Relaxed surfaces of Ge3N4 (P63/m)

Miller indices refer to the conventional cell with roughly a = 8.1 Å, c = 3.1 Å. A slab's termination, or an adsorbate's site, needn't be the most stable one. Unless it was free, the lattice is the bulk crystal's, which may come from another functional.

A (12-30) slab (24 Ge and 32 N atoms), relaxed in r2SCAN with the first 26 atoms held:
56
Lattice="3.0801 0 0 0 21.2825 0 0 0 23.5544" pbc="T T F"
N 0.77 13.403 9.642
N 2.31 20.332 9.81
Ge 0.77 16.862 10.134
Ge 2.31 4.348 10.177
N 2.31 15.874 10.292
Ge 2.31 14.034 10.419
Ge 0.77 10.289 10.503
N 0.77 8.449 10.629
Ge 0.77 19.975 10.745
Ge 2.31 7.461 10.787
N 0.77 3.991 11.111
N 2.31 10.92 11.279
N 0.77 18.242 11.338
N 2.31 13.682 12.216
N 0.77 21.004 12.275
N 2.31 6.651 12.443
Ge 0.77 3.18 12.768
Ge 2.31 11.949 12.81
N 2.31 2.192 12.925
Ge 2.31 0.352 13.052
Ge 0.77 17.89 13.136
N 0.77 16.05 13.262
Ge 0.77 6.293 13.378
Ge 2.31 15.062 13.42
N 0.77 11.592 13.744
N 2.31 18.521 13.912
N 0.77 1.649 6.854
N 2.31 20.165 6.879
Ge 2.31 0.574 7.061
N 0.77 5.224 7.107
N 2.31 12.59 7.09
N 2.31 7.994 7.486
Ge 0.77 3.345 7.672
Ge 2.31 6.096 7.719
Ge 0.77 8.926 7.973
Ge 0.77 12.521 7.952
Ge 2.31 19.065 8.318
N 0.77 18.023 8.567
N 2.31 3.28 8.675
N 0.77 10.515 8.687
N 2.31 6.069 9.576
N 0.77 4.572 13.979
N 2.31 0.126 14.867
N 0.77 7.361 14.879
N 2.31 13.901 14.987
Ge 0.77 12.859 15.237
Ge 2.31 1.715 15.581
Ge 2.31 19.403 15.603
Ge 0.77 4.545 15.835
Ge 2.31 7.296 15.883
N 0.77 2.648 16.068
N 2.31 5.417 16.448
Ge 0.77 10.067 16.493
N 0.77 19.334 16.465
N 2.31 8.992 16.701
N 0.77 11.759 16.676
